Relaxed structures from a DFT study of these cases:
- a 2-atom Ru cluster on Si(110), with one H on each top Si atom
- a single Ru adatom on Si(110), with one H on each top Si atom
- a 3-atom Ru cluster on Si(110), with one H on each top Si atom

They can include metastable forms and reference structures, such as a clean host or a free molecule. Learned potentials proposed many of the starting structures, and made any amorphous part.

A slab (H24RuSi60), relaxed in r2SCAN+rVV10 with the first 24 atoms held:
85
Lattice="11.531 0 0 0 10.8715 0 0 0 28.6" pbc="T T F"
H 0 0.874 2
H 3.844 0.874 2
H 7.687 0.874 2
H 1.922 3.203 2
H 5.766 3.203 2
H 9.609 3.203 2
H 0 6.31 2
H 3.844 6.31 2
H 7.687 6.31 2
H 1.922 8.639 2
H 5.766 8.639 2
H 9.609 8.639 2
Si 0 0 3.214
Si 3.844 0 3.214
Si 7.687 0 3.214
Si 1.922 4.077 3.214
Si 5.766 4.077 3.214
Si 9.609 4.077 3.214
Si 0 5.436 3.214
Si 3.844 5.436 3.214
Si 7.687 5.436 3.214
Si 1.922 9.513 3.214
Si 5.766 9.513 3.214
Si 9.609 9.513 3.214
Si 0.001 1.35 5.143
Si 3.837 1.366 5.115
Si 7.693 1.369 5.101
Si 1.914 2.73 5.142
Si 5.764 2.72 5.12
Si 9.614 2.729 5.137
Si 0.005 6.792 5.128
Si 3.842 6.797 5.133
Si 7.69 6.793 5.138
Si 1.921 8.149 5.131
Si 5.767 8.145 5.13
Si 9.618 8.141 5.13
Si 5.748 4.11 7.016
Si 3.843 10.835 6.993
Si 7.718 10.83 6.96
Si 1.91 4.108 7.062
Si 9.609 4.112 7.05
Si 3.835 5.469 7.076
Si 7.674 5.466 7.086
Si 11.52 5.483 7.079
Si 1.931 9.473 7.074
Si 5.778 9.5 7.051
Si 9.616 9.468 7.068
Si 0.008 10.837 7.058
Si 7.749 1.331 8.823
Si 5.815 2.656 8.848
Si 3.84 1.345 8.868
Si 9.638 2.718 8.928
Si 0.019 1.355 8.95
Si 1.931 2.722 8.957
Si 11.503 6.834 9.03
Si 1.938 8.147 9.043
Si 5.754 8.204 9.031
Si 3.871 6.766 9.062
Si 7.647 6.773 9.072
Si 9.553 8.192 9.07
Si 3.763 0.053 10.803
Si 11.495 0.054 10.903
Si 7.636 0.233 10.855
Si 5.791 3.777 10.882
Si 1.925 4.049 10.895
Si 9.628 4.025 10.879
Si 3.929 5.266 10.926
Si 7.64 5.264 10.931
Si 0.002 5.401 10.893
Si 1.873 9.566 10.942
Si 5.764 9.628 10.945
Si 9.508 9.674 10.958
Ru 5.632 1.347 11.444
H 3.953 1.154 12.041
H 0.018 0.963 12.087
H 9.669 3.117 12.065
H 1.867 3.151 12.087
H 11.524 6.244 12.128
H 3.979 6.113 12.159
H 7.598 6.096 12.173
H 1.927 8.733 12.181
H 5.76 8.79 12.175
H 9.496 8.822 12.186
H 5.739 2.785 12.316
H 5.992 0.971 12.926

A slab (H24RuSi60), relaxed in r2SCAN+rVV10 with the first 24 atoms held:
85
Lattice="11.531 0 0 0 10.8715 0 0 0 28.6" pbc="T T F"
H 0 0.874 2
H 3.844 0.874 2
H 7.687 0.874 2
H 1.922 3.203 2
H 5.766 3.203 2
H 9.609 3.203 2
H 0 6.31 2
H 3.844 6.31 2
H 7.687 6.31 2
H 1.922 8.639 2
H 5.766 8.639 2
H 9.609 8.639 2
Si 0 0 3.214
Si 3.844 0 3.214
Si 7.687 0 3.214
Si 1.922 4.077 3.214
Si 5.766 4.077 3.214
Si 9.609 4.077 3.214
Si 0 5.436 3.214
Si 3.844 5.436 3.214
Si 7.687 5.436 3.214
Si 1.922 9.513 3.214
Si 5.766 9.513 3.214
Si 9.609 9.513 3.214
Si 0.004 1.351 5.125
Si 3.839 1.355 5.141
Si 7.694 1.358 5.132
Si 1.916 2.711 5.127
Si 5.769 2.707 5.133
Si 9.614 2.713 5.128
Si 3.84 6.816 5.083
Si 7.686 6.795 5.133
Si 11.528 6.796 5.14
Si 5.765 8.158 5.11
Si 9.607 8.163 5.138
Si 1.915 8.168 5.158
Si 3.847 5.399 6.924
Si 1.918 4.071 7.043
Si 7.687 5.419 7.043
Si 5.758 9.541 7.002
Si 0.014 0.021 7.061
Si 3.834 0.022 7.088
Si 7.684 0.014 7.065
Si 5.768 4.048 7.065
Si 9.601 4.063 7.052
Si 11.526 5.428 7.059
Si 1.928 9.515 7.113
Si 9.617 9.532 7.061
Si 3.827 6.716 8.805
Si 5.788 8.107 8.839
Si 0.013 1.422 8.954
Si 3.806 1.366 9.038
Si 7.644 1.353 9.014
Si 5.726 2.743 9.045
Si 9.582 2.714 8.989
Si 1.935 2.8 9.024
Si 7.708 6.776 8.959
Si 11.521 6.767 8.996
Si 1.915 8.104 9.02
Si 9.617 8.152 8.963
Si 5.769 9.561 10.668
Si 0.047 0.008 10.804
Si 3.892 5.652 10.835
Si 9.605 4.082 10.901
Si 2.003 4.24 10.925
Si 5.728 4.202 10.918
Si 11.52 5.436 10.925
Si 7.703 5.453 10.894
Ru 3.961 8.14 10.854
Si 9.666 9.514 10.873
Si 3.799 10.808 10.932
Si 7.714 10.81 10.936
Si 1.858 9.396 11.092
H 5.152 7.868 11.915
H 0.05 0.84 12.049
H 9.578 3.2 12.108
H 2.045 3.35 12.127
H 5.704 3.348 12.146
H 11.461 6.348 12.108
H 7.733 6.367 12.079
H 9.713 8.655 12.094
H 3.938 0.679 12.216
H 7.625 0.786 12.163
H 3.319 7.901 12.278
H 1.315 8.928 12.407

A slab (H24RuSi60), relaxed in PBEsol with the first 24 atoms held:
85
Lattice="11.531 0 0 0 10.8715 0 0 0 28.6" pbc="T T F"
H 0 0.874 2
H 3.844 0.874 2
H 7.687 0.874 2
H 1.922 3.203 2
H 5.766 3.203 2
H 9.609 3.203 2
H 0 6.31 2
H 3.844 6.31 2
H 7.687 6.31 2
H 1.922 8.639 2
H 5.766 8.639 2
H 9.609 8.639 2
Si 0 0 3.214
Si 3.844 0 3.214
Si 7.687 0 3.214
Si 1.922 4.077 3.214
Si 5.766 4.077 3.214
Si 9.609 4.077 3.214
Si 0 5.436 3.214
Si 3.844 5.436 3.214
Si 7.687 5.436 3.214
Si 1.922 9.513 3.214
Si 5.766 9.513 3.214
Si 9.609 9.513 3.214
Si 0.003 1.351 5.122
Si 3.839 1.355 5.139
Si 7.694 1.357 5.129
Si 1.916 2.71 5.125
Si 5.77 2.705 5.129
Si 9.615 2.712 5.125
Si 3.84 6.821 5.076
Si 7.687 6.795 5.132
Si 11.527 6.796 5.137
Si 5.768 8.159 5.107
Si 9.608 8.164 5.137
Si 1.914 8.17 5.156
Si 3.849 5.388 6.901
Si 1.916 4.069 7.039
Si 9.603 4.058 7.049
Si 7.688 5.415 7.038
Si 5.758 9.545 6.996
Si 0.016 0.025 7.057
Si 3.834 0.025 7.085
Si 7.684 0.015 7.06
Si 5.771 4.043 7.06
Si 11.526 5.425 7.053
Si 1.928 9.518 7.108
Si 9.618 9.536 7.055
Si 3.821 6.713 8.771
Si 5.786 8.1 8.825
Si 7.709 6.773 8.949
Si 0.02 1.424 8.951
Si 3.806 1.366 9.035
Si 7.642 1.355 9.006
Si 5.724 2.746 9.044
Si 9.585 2.712 8.985
Si 1.94 2.807 9.024
Si 11.519 6.765 8.985
Si 1.915 8.1 9.002
Si 9.615 8.15 8.95
Si 5.777 9.573 10.638
Si 3.89 5.676 10.818
Ru 3.955 8.153 10.801
Si 0.058 10.862 10.785
Si 9.604 4.084 10.89
Si 5.721 4.219 10.905
Si 2.008 4.257 10.914
Si 11.517 5.437 10.912
Si 7.703 5.455 10.883
Si 9.67 9.51 10.857
Si 3.79 10.791 10.914
Si 7.722 10.81 10.924
Si 1.855 9.367 11.084
H 5.127 7.84 11.876
H 0.065 0.818 12.048
H 9.578 3.199 12.109
H 2.053 3.37 12.133
H 5.688 3.368 12.149
H 7.734 6.377 12.076
H 11.452 6.359 12.103
H 9.716 8.646 12.09
H 3.936 0.649 12.218
H 7.626 0.788 12.164
H 3.307 7.918 12.233
H 1.307 8.897 12.412

A slab (H24RuSi60), relaxed in rev-vdW-DF2 with the first 24 atoms held:
85
Lattice="11.531 0 0 0 10.8715 0 0 0 28.6" pbc="T T F"
H 0 0.874 2
H 3.844 0.874 2
H 7.687 0.874 2
H 1.922 3.203 2
H 5.766 3.203 2
H 9.609 3.203 2
H 0 6.31 2
H 3.844 6.31 2
H 7.687 6.31 2
H 1.922 8.639 2
H 5.766 8.639 2
H 9.609 8.639 2
Si 0 0 3.214
Si 3.844 0 3.214
Si 7.687 0 3.214
Si 1.922 4.077 3.214
Si 5.766 4.077 3.214
Si 9.609 4.077 3.214
Si 0 5.436 3.214
Si 3.844 5.436 3.214
Si 7.687 5.436 3.214
Si 1.922 9.513 3.214
Si 5.766 9.513 3.214
Si 9.609 9.513 3.214
Si 0.003 1.349 5.136
Si 7.694 1.354 5.143
Si 1.917 2.716 5.14
Si 5.77 2.709 5.143
Si 9.615 2.716 5.14
Si 3.841 6.814 5.093
Si 7.687 6.793 5.144
Si 5.766 8.161 5.121
Si 9.609 8.165 5.149
Si 3.838 1.353 5.153
Si 11.529 6.793 5.151
Si 1.916 8.172 5.17
Si 3.851 5.402 6.944
Si 5.756 9.535 7.027
Si 0.013 0.022 7.081
Si 3.834 0.023 7.111
Si 7.684 0.013 7.085
Si 5.77 4.045 7.085
Si 1.921 4.071 7.068
Si 9.604 4.063 7.073
Si 7.687 5.421 7.066
Si 11.528 5.433 7.084
Si 1.928 9.512 7.138
Si 9.617 9.528 7.082
Si 3.821 6.716 8.837
Si 5.787 8.115 8.886
Si 0.014 1.42 8.983
Si 7.65 1.355 9.038
Si 9.587 2.723 9.02
Si 7.705 6.773 8.992
Si 11.518 6.766 9.033
Si 9.612 8.155 8.997
Si 3.809 1.359 9.072
Si 5.729 2.743 9.073
Si 1.938 2.8 9.057
Si 1.917 8.104 9.056
Si 5.78 9.568 10.728
Si 0.044 0.011 10.844
Si 9.602 4.079 10.948
Si 7.699 5.456 10.941
Si 3.887 5.641 10.872
Ru 3.978 8.124 10.934
Si 9.661 9.516 10.918
Si 1.996 4.226 10.975
Si 5.728 4.193 10.959
Si 11.517 5.436 10.974
Si 3.798 10.812 10.989
Si 7.72 10.835 10.982
Si 1.855 9.395 11.142
H 5.104 7.704 12.015
H 0.049 0.86 12.091
H 7.727 6.385 12.127
H 9.707 8.643 12.142
H 7.636 0.831 12.207
H 9.575 3.177 12.153
H 2.037 3.323 12.181
H 5.697 3.324 12.19
H 11.46 6.361 12.159
H 3.933 0.71 12.269
H 3.333 7.924 12.38
H 1.312 8.916 12.464

A slab (H24Ru2Si60), relaxed in r2SCAN+rVV10 with the first 24 atoms held:
86
Lattice="11.531 0 0 0 10.8715 0 0 0 28.6" pbc="T T F"
H 0 0.874 2
H 3.844 0.874 2
H 7.687 0.874 2
H 1.922 3.203 2
H 5.766 3.203 2
H 9.609 3.203 2
H 0 6.31 2
H 3.844 6.31 2
H 7.687 6.31 2
H 1.922 8.639 2
H 5.766 8.639 2
H 9.609 8.639 2
Si 0 0 3.214
Si 3.844 0 3.214
Si 7.687 0 3.214
Si 1.922 4.077 3.214
Si 5.766 4.077 3.214
Si 9.609 4.077 3.214
Si 0 5.436 3.214
Si 3.844 5.436 3.214
Si 7.687 5.436 3.214
Si 1.922 9.513 3.214
Si 5.766 9.513 3.214
Si 9.609 9.513 3.214
Si 7.683 1.343 5.147
Si 3.852 1.352 5.124
Si 11.523 1.351 5.124
Si 1.924 2.694 5.079
Si 5.77 2.725 5.145
Si 9.598 2.715 5.13
Si 3.855 6.809 5.134
Si 7.689 6.795 5.138
Si 11.525 6.809 5.125
Si 1.923 8.157 5.139
Si 5.774 8.161 5.137
Si 9.602 8.159 5.137
Si 1.931 4.13 6.906
Si 9.607 4.095 7.036
Si 11.524 5.448 7.039
Si 3.833 10.847 7.03
Si 11.521 10.848 7.031
Si 5.768 4.101 7.065
Si 3.853 5.475 7.071
Si 7.685 5.468 7.086
Si 1.912 9.489 7.082
Si 5.754 9.489 7.084
Si 9.607 9.479 7.089
Si 7.684 10.852 7.083
Si 1.977 2.839 8.79
Si 0.038 1.411 8.875
Si 3.882 1.367 8.905
Si 7.701 1.373 8.985
Si 5.779 2.733 8.977
Si 9.602 2.766 8.969
Si 0.024 6.726 9.014
Si 7.681 6.811 9.048
Si 5.718 8.14 9.037
Si 9.649 8.142 9.049
Si 1.886 8.155 9.036
Si 3.783 6.75 9.072
Ru 2.041 1.29 10.679
Si 3.855 10.752 10.748
Si 9.521 4.204 10.825
Si 7.724 0.039 10.916
Si 11.443 0.305 10.938
Si 1.903 3.74 10.897
Si 5.673 4.027 10.928
Si 0.016 5.327 10.926
Si 1.839 9.601 10.896
Si 9.679 9.617 10.915
Si 3.687 5.275 10.954
Si 7.555 5.425 10.974
Si 5.818 9.552 10.961
Ru 11.194 2.715 11.482
H 7.716 0.92 12.123
H 5.73 3.108 12.106
H 2.591 1.526 12.172
H 3.702 6.136 12.179
H 0.071 6.165 12.157
H 7.586 6.294 12.19
H 5.768 8.686 12.179
H 9.722 8.787 12.16
H 1.823 8.865 12.191
H 10.692 1.363 12.266
H 9.798 3.241 12.27
H 0.2 2.913 12.94

A slab (H24Ru2Si60), relaxed in r2SCAN+rVV10 with the first 24 atoms held:
86
Lattice="11.531 0 0 0 10.8715 0 0 0 28.6" pbc="T T F"
H 0 0.874 2
H 3.844 0.874 2
H 7.687 0.874 2
H 1.922 3.203 2
H 5.766 3.203 2
H 9.609 3.203 2
H 0 6.31 2
H 3.844 6.31 2
H 7.687 6.31 2
H 1.922 8.639 2
H 5.766 8.639 2
H 9.609 8.639 2
Si 0 0 3.214
Si 3.844 0 3.214
Si 7.687 0 3.214
Si 1.922 4.077 3.214
Si 5.766 4.077 3.214
Si 9.609 4.077 3.214
Si 0 5.436 3.214
Si 3.844 5.436 3.214
Si 7.687 5.436 3.214
Si 1.922 9.513 3.214
Si 5.766 9.513 3.214
Si 9.609 9.513 3.214
Si 3.845 1.342 5.15
Si 7.7 1.363 5.128
Si 11.512 1.37 5.106
Si 1.911 2.694 5.119
Si 5.766 2.692 5.112
Si 9.609 2.731 5.132
Si 0.002 6.794 5.141
Si 3.841 6.808 5.118
Si 7.692 6.8 5.114
Si 1.915 8.173 5.149
Si 5.773 8.163 5.136
Si 9.615 8.167 5.141
Si 3.823 5.287 6.924
Si 0.001 0.071 7.043
Si 5.779 4.015 7.044
Si 7.676 5.398 6.99
Si 1.903 9.588 7.044
Si 5.818 9.551 7.046
Si 3.864 0.012 7.105
Si 7.718 0.051 7.077
Si 1.879 4.014 7.057
Si 9.608 4.063 7.075
Si 11.526 5.437 7.071
Si 9.627 9.544 7.061
Si 3.695 6.911 8.525
Si 5.699 8.048 8.837
Si 7.724 6.719 8.894
Si 1.849 8.244 8.932
Si 0.031 1.4 8.994
Si 7.671 1.369 9.045
Si 5.748 2.738 9.022
Si 9.62 2.732 9.04
Si 11.519 6.832 8.973
Si 9.575 8.154 8.958
Si 3.861 1.315 9.085
Si 1.983 2.752 9.051
Ru 3.65 8.187 10.546
Si 7.855 5.328 10.748
Si 5.817 4.222 10.848
Si 3.94 5.821 10.767
Si 11.497 10.844 10.846
Si 2.117 4.289 10.885
Si 0.12 5.517 10.914
Si 9.566 9.501 10.874
Si 7.593 10.773 10.909
Si 9.791 4.096 10.977
Si 5.808 9.196 10.974
Si 3.835 10.748 10.988
Ru 6.056 6.853 11.074
Si 1.865 9.567 11.348
H 7.565 6.547 11.913
H 2.998 7.517 11.866
H 7.551 0.741 12.147
H 11.404 0.854 12.055
H 5.664 3.443 12.111
H 2.234 3.46 12.125
H 0.083 6.415 12.108
H 9.619 8.622 12.082
H 4.287 0.582 12.223
H 9.762 3.236 12.196
H 5.596 7.043 12.581
H 1.515 9.248 12.767

A slab (H24Ru2Si60), relaxed in PBEsol with the first 24 atoms held:
86
Lattice="11.531 0 0 0 10.8715 0 0 0 28.6" pbc="T T F"
H 0 0.874 2
H 3.844 0.874 2
H 7.687 0.874 2
H 1.922 3.203 2
H 5.766 3.203 2
H 9.609 3.203 2
H 0 6.31 2
H 3.844 6.31 2
H 7.687 6.31 2
H 1.922 8.639 2
H 5.766 8.639 2
H 9.609 8.639 2
Si 0 0 3.214
Si 3.844 0 3.214
Si 7.687 0 3.214
Si 1.922 4.077 3.214
Si 5.766 4.077 3.214
Si 9.609 4.077 3.214
Si 0 5.436 3.214
Si 3.844 5.436 3.214
Si 7.687 5.436 3.214
Si 1.922 9.513 3.214
Si 5.766 9.513 3.214
Si 9.609 9.513 3.214
Si 3.844 1.338 5.149
Si 7.7 1.367 5.122
Si 11.507 1.373 5.098
Si 1.91 2.688 5.111
Si 5.763 2.691 5.109
Si 9.609 2.736 5.13
Si 0.002 6.795 5.136
Si 3.841 6.806 5.121
Si 7.692 6.801 5.109
Si 1.916 8.172 5.149
Si 5.774 8.163 5.138
Si 9.615 8.168 5.138
Si 3.818 5.268 6.916
Si 0.001 0.078 7.033
Si 1.869 4.005 7.046
Si 5.783 4.012 7.04
Si 7.678 5.396 6.979
Si 1.902 9.594 7.034
Si 5.832 9.56 7.041
Si 3.868 0.007 7.101
Si 7.73 0.06 7.072
Si 9.61 4.064 7.074
Si 11.527 5.439 7.064
Si 9.633 9.546 7.054
Si 3.646 6.954 8.451
Si 5.679 8.021 8.793
Si 7.731 6.709 8.882
Si 9.572 8.15 8.945
Si 1.819 8.284 8.945
Si 0.03 1.395 8.988
Si 7.673 1.381 9.036
Si 1.981 2.744 9.034
Si 5.743 2.737 9.015
Si 9.623 2.738 9.041
Si 11.517 6.835 8.961
Si 3.861 1.312 9.074
Ru 3.652 8.194 10.509
Si 7.867 5.301 10.716
Si 3.928 5.843 10.698
Si 5.809 4.241 10.819
Si 2.132 4.297 10.841
Si 11.503 10.826 10.833
Si 0.135 5.523 10.898
Si 5.806 9.199 10.933
Si 9.564 9.496 10.857
Si 7.592 10.768 10.879
Si 9.813 4.097 10.979
Ru 6.071 6.859 10.969
Si 3.836 10.734 10.96
Si 1.87 9.548 11.348
H 3.015 7.466 11.824
H 7.535 6.6 11.859
H 7.532 0.726 12.137
H 11.404 0.84 12.054
H 2.278 3.485 12.103
H 5.632 3.488 12.108
H 0.109 6.423 12.107
H 9.607 8.612 12.076
H 4.303 0.554 12.212
H 9.79 3.231 12.209
H 5.595 7.048 12.481
H 1.522 9.222 12.779

A slab (H24Ru2Si60), relaxed in rev-vdW-DF2 with the first 24 atoms held:
86
Lattice="11.531 0 0 0 10.8715 0 0 0 28.6" pbc="T T F"
H 0 0.874 2
H 3.844 0.874 2
H 7.687 0.874 2
H 1.922 3.203 2
H 5.766 3.203 2
H 9.609 3.203 2
H 0 6.31 2
H 3.844 6.31 2
H 7.687 6.31 2
H 1.922 8.639 2
H 5.766 8.639 2
H 9.609 8.639 2
Si 0 0 3.214
Si 3.844 0 3.214
Si 7.687 0 3.214
Si 1.922 4.077 3.214
Si 5.766 4.077 3.214
Si 9.609 4.077 3.214
Si 0 5.436 3.214
Si 3.844 5.436 3.214
Si 7.687 5.436 3.214
Si 1.922 9.513 3.214
Si 5.766 9.513 3.214
Si 9.609 9.513 3.214
Si 7.7 1.36 5.14
Si 11.51 1.366 5.118
Si 1.91 2.695 5.13
Si 5.766 2.695 5.124
Si 9.609 2.736 5.145
Si 3.841 6.807 5.127
Si 7.692 6.797 5.125
Si 3.845 1.339 5.161
Si 0.002 6.791 5.152
Si 1.916 8.175 5.158
Si 5.774 8.166 5.151
Si 9.615 8.17 5.153
Si 3.821 5.286 6.938
Si 7.677 5.402 7.014
Si 3.865 0.013 7.125
Si 0.003 0.069 7.064
Si 7.72 0.051 7.1
Si 1.875 4.011 7.079
Si 5.781 4.015 7.065
Si 9.61 4.062 7.101
Si 11.527 5.443 7.095
Si 5.819 9.547 7.075
Si 9.628 9.539 7.085
Si 1.906 9.582 7.063
Si 3.686 6.9 8.566
Si 7.723 6.713 8.934
Si 5.695 8.044 8.879
Si 0.036 1.386 9.028
Si 5.75 2.74 9.05
Si 11.523 6.834 9.01
Si 9.573 8.156 8.995
Si 1.85 8.26 8.973
Si 3.861 1.319 9.108
Si 7.675 1.368 9.075
Si 9.627 2.73 9.073
Si 1.98 2.755 9.082
Ru 3.642 8.209 10.603
Si 7.861 5.317 10.793
Si 3.937 5.81 10.807
Si 5.818 4.21 10.895
Si 2.116 4.281 10.934
Si 9.568 9.496 10.924
Si 11.498 10.847 10.907
Si 9.802 4.084 11.025
Si 0.122 5.522 10.963
Si 5.815 9.201 11.04
Si 3.836 10.778 11.028
Si 7.599 10.783 10.957
Ru 6.059 6.856 11.138
Si 1.879 9.601 11.461
H 2.992 7.561 11.949
H 7.584 6.548 11.971
H 11.375 0.892 12.101
H 9.614 8.6 12.132
H 4.353 0.614 12.249
H 7.561 0.771 12.194
H 9.769 3.212 12.248
H 2.23 3.433 12.175
H 5.669 3.414 12.16
H 0.08 6.431 12.161
H 5.586 7.025 12.659
H 1.563 9.321 12.906

A slab (H24Ru3Si60), relaxed in r2SCAN+rVV10 with the first 24 atoms held:
87
Lattice="11.531 0 0 0 10.8715 0 0 0 28.6" pbc="T T F"
H 0 0.874 2
H 3.844 0.874 2
H 7.687 0.874 2
H 1.922 3.203 2
H 5.766 3.203 2
H 9.609 3.203 2
H 0 6.31 2
H 3.844 6.31 2
H 7.687 6.31 2
H 1.922 8.639 2
H 5.766 8.639 2
H 9.609 8.639 2
Si 0 0 3.214
Si 3.844 0 3.214
Si 7.687 0 3.214
Si 1.922 4.077 3.214
Si 5.766 4.077 3.214
Si 9.609 4.077 3.214
Si 0 5.436 3.214
Si 3.844 5.436 3.214
Si 7.687 5.436 3.214
Si 1.922 9.513 3.214
Si 5.766 9.513 3.214
Si 9.609 9.513 3.214
Si 11.529 1.339 5.135
Si 3.836 1.389 5.115
Si 7.695 1.389 5.115
Si 1.898 2.705 5.116
Si 9.63 2.709 5.117
Si 0 6.778 5.149
Si 3.836 6.785 5.126
Si 7.697 6.785 5.127
Si 5.767 8.147 5.124
Si 1.917 8.155 5.135
Si 9.614 8.156 5.132
Si 5.766 2.737 5.156
Si 5.771 9.671 6.939
Si 3.82 0.07 7.048
Si 3.794 5.356 6.99
Si 7.733 5.37 7
Si 1.923 9.547 7.039
Si 9.603 9.543 7.035
Si 11.528 0.028 7.097
Si 7.716 0.076 7.052
Si 1.898 3.997 7.066
Si 9.626 4.003 7.068
Si 5.767 4.065 7.12
Si 11.529 5.404 7.077
Si 5.771 7.988 8.452
Si 3.8 6.787 8.803
Si 7.725 6.776 8.838
Si 3.918 1.325 9.042
Si 1.969 2.689 9.05
Si 11.52 6.806 8.976
Si 1.895 8.187 8.951
Si 9.624 8.2 8.95
Si 7.635 1.32 9.054
Si 11.527 1.367 9.072
Si 9.566 2.701 9.052
Si 5.778 2.788 9.13
Ru 5.738 6.737 10.376
Si 1.89 9.623 10.83
Si 9.618 9.605 10.847
Si 1.945 4.178 10.892
Si 9.549 4.184 10.896
Si 11.515 5.462 10.894
Si 3.939 10.702 10.894
Si 7.537 10.699 10.906
Si 11.514 0.027 11.046
Si 5.794 4.286 11.015
Si 3.765 5.66 10.978
Si 7.783 5.737 11.07
Si 5.789 8.953 11.085
Ru 7.939 8.114 11.337
Ru 3.587 8.148 11.458
H 4.084 0.648 12.132
H 7.442 0.684 12.125
H 1.985 3.348 12.137
H 9.535 3.341 12.133
H 0.002 6.35 12.097
H 3.144 6.715 12.235
H 9.383 8.511 12.195
H 0.002 0.889 12.263
H 5.75 3.57 12.319
H 2.16 8.667 12.26
H 7.455 7.982 12.837
H 4.145 8.344 12.916

A slab (H24Ru3Si60), relaxed in r2SCAN+rVV10 with the first 24 atoms held:
87
Lattice="11.531 0 0 0 10.8715 0 0 0 28.6" pbc="T T F"
H 0 0.874 2
H 3.844 0.874 2
H 7.687 0.874 2
H 1.922 3.203 2
H 5.766 3.203 2
H 9.609 3.203 2
H 0 6.31 2
H 3.844 6.31 2
H 7.687 6.31 2
H 1.922 8.639 2
H 5.766 8.639 2
H 9.609 8.639 2
Si 0 0 3.214
Si 3.844 0 3.214
Si 7.687 0 3.214
Si 1.922 4.077 3.214
Si 5.766 4.077 3.214
Si 9.609 4.077 3.214
Si 0 5.436 3.214
Si 3.844 5.436 3.214
Si 7.687 5.436 3.214
Si 1.922 9.513 3.214
Si 5.766 9.513 3.214
Si 9.609 9.513 3.214
Si 0.017 1.329 5.139
Si 3.836 1.357 5.135
Si 7.686 1.383 5.113
Si 1.914 2.706 5.102
Si 5.749 2.729 5.137
Si 9.634 2.7 5.116
Si 0.007 6.806 5.13
Si 7.689 6.801 5.107
Si 5.755 8.138 5.106
Si 1.925 8.162 5.137
Si 9.612 8.164 5.142
Si 3.827 6.789 5.168
Si 7.682 0.034 7.027
Si 1.904 4.045 7.012
Si 5.713 4.107 7.049
Si 9.644 4.093 6.998
Si 7.695 5.39 6.97
Si 5.764 9.54 6.971
Si 3.837 0.002 7.062
Si 0.009 5.467 7.061
Si 3.781 5.456 7.133
Si 1.966 9.451 7.109
Si 9.609 9.56 7.051
Si 0.047 10.847 7.081
Si 7.668 1.493 8.874
Si 9.643 2.744 8.907
Si 7.748 6.744 8.851
Si 0.009 1.348 8.996
Si 3.85 1.319 9.017
Si 1.948 2.717 8.961
Si 5.712 2.766 8.974
Si 11.51 6.843 8.998
Si 9.57 8.23 8.997
Si 5.868 8.351 8.953
Si 1.983 8.083 9.063
Si 3.657 6.165 9.432
Ru 5.857 6.343 10.396
Si 2.22 4.514 10.456
Ru 4.029 8.42 10.526
Si 7.727 0.377 10.888
Si 9.757 4.013 10.867
Si 5.782 4.163 10.873
Si 0.1 5.435 10.862
Si 8.066 5.601 10.9
Si 6.178 9.536 10.892
Si 9.427 9.642 10.919
Si 3.838 10.764 10.911
Si 11.489 10.84 10.923
Si 1.822 9.428 11.025
H 2.872 4.067 11.73
Ru 7.938 7.805 11.69
H 0 0.854 12.128
H 7.785 1.294 12.065
H 9.737 3.13 12.071
H 5.754 3.315 12.109
H 0.103 6.256 12.109
H 9.041 6.617 12.096
H 3.981 0.67 12.176
Si 5.635 7.627 12.249
H 1.604 8.635 12.282
H 9.269 8.745 12.344
H 7.696 7.69 13.241
H 5.074 7.634 13.629

A slab (H24Ru3Si60), relaxed in PBEsol with the first 24 atoms held:
87
Lattice="11.531 0 0 0 10.8715 0 0 0 28.6" pbc="T T F"
H 0 0.874 2
H 3.844 0.874 2
H 7.687 0.874 2
H 1.922 3.203 2
H 5.766 3.203 2
H 9.609 3.203 2
H 0 6.31 2
H 3.844 6.31 2
H 7.687 6.31 2
H 1.922 8.639 2
H 5.766 8.639 2
H 9.609 8.639 2
Si 0 0 3.214
Si 3.844 0 3.214
Si 7.687 0 3.214
Si 1.922 4.077 3.214
Si 5.766 4.077 3.214
Si 9.609 4.077 3.214
Si 0 5.436 3.214
Si 3.844 5.436 3.214
Si 7.687 5.436 3.214
Si 1.922 9.513 3.214
Si 5.766 9.513 3.214
Si 9.609 9.513 3.214
Si 11.529 1.334 5.135
Si 3.837 1.394 5.108
Si 7.694 1.394 5.108
Si 1.894 2.702 5.11
Si 9.633 2.707 5.112
Si 0 6.776 5.146
Si 3.835 6.787 5.122
Si 7.698 6.787 5.125
Si 5.767 8.146 5.125
Si 1.916 8.154 5.13
Si 9.616 8.154 5.126
Si 5.766 2.745 5.159
Si 5.771 9.686 6.925
Si 3.813 0.073 7.035
Si 7.723 0.08 7.039
Si 3.786 5.354 6.978
Si 7.741 5.373 6.996
Si 1.924 9.542 7.034
Si 9.601 9.54 7.026
Si 11.528 0.021 7.097
Si 1.893 3.991 7.06
Si 9.629 3.998 7.061
Si 5.769 4.078 7.121
Si 11.529 5.403 7.073
Si 5.767 7.96 8.39
Si 3.788 6.781 8.796
Si 7.73 6.778 8.839
Si 1.89 8.19 8.95
Si 9.633 8.21 8.946
Si 3.922 1.329 9.021
Si 7.63 1.32 9.037
Si 1.968 2.683 9.039
Si 9.564 2.693 9.039
Si 11.518 6.808 8.968
Si 11.526 1.362 9.068
Si 5.779 2.793 9.12
Ru 5.728 6.708 10.33
Si 1.888 9.648 10.801
Si 9.621 9.628 10.815
Si 3.967 10.685 10.847
Si 1.937 4.175 10.874
Si 9.545 4.181 10.873
Si 11.508 5.46 10.879
Si 7.516 10.678 10.863
Si 5.792 4.288 10.998
Si 3.749 5.657 10.959
Si 5.777 8.924 11.031
Si 11.514 0.041 11.053
Si 7.779 5.724 11.052
Ru 7.944 8.111 11.236
Ru 3.567 8.142 11.384
H 4.131 0.615 12.108
H 7.404 0.647 12.106
H 1.98 3.343 12.132
H 9.529 3.335 12.123
H 11.525 6.346 12.097
H 3.099 6.763 12.215
H 9.303 8.46 12.19
H 0.003 0.909 12.28
H 5.727 3.578 12.318
H 2.246 8.676 12.287
H 7.425 7.926 12.728
H 4.199 8.301 12.827
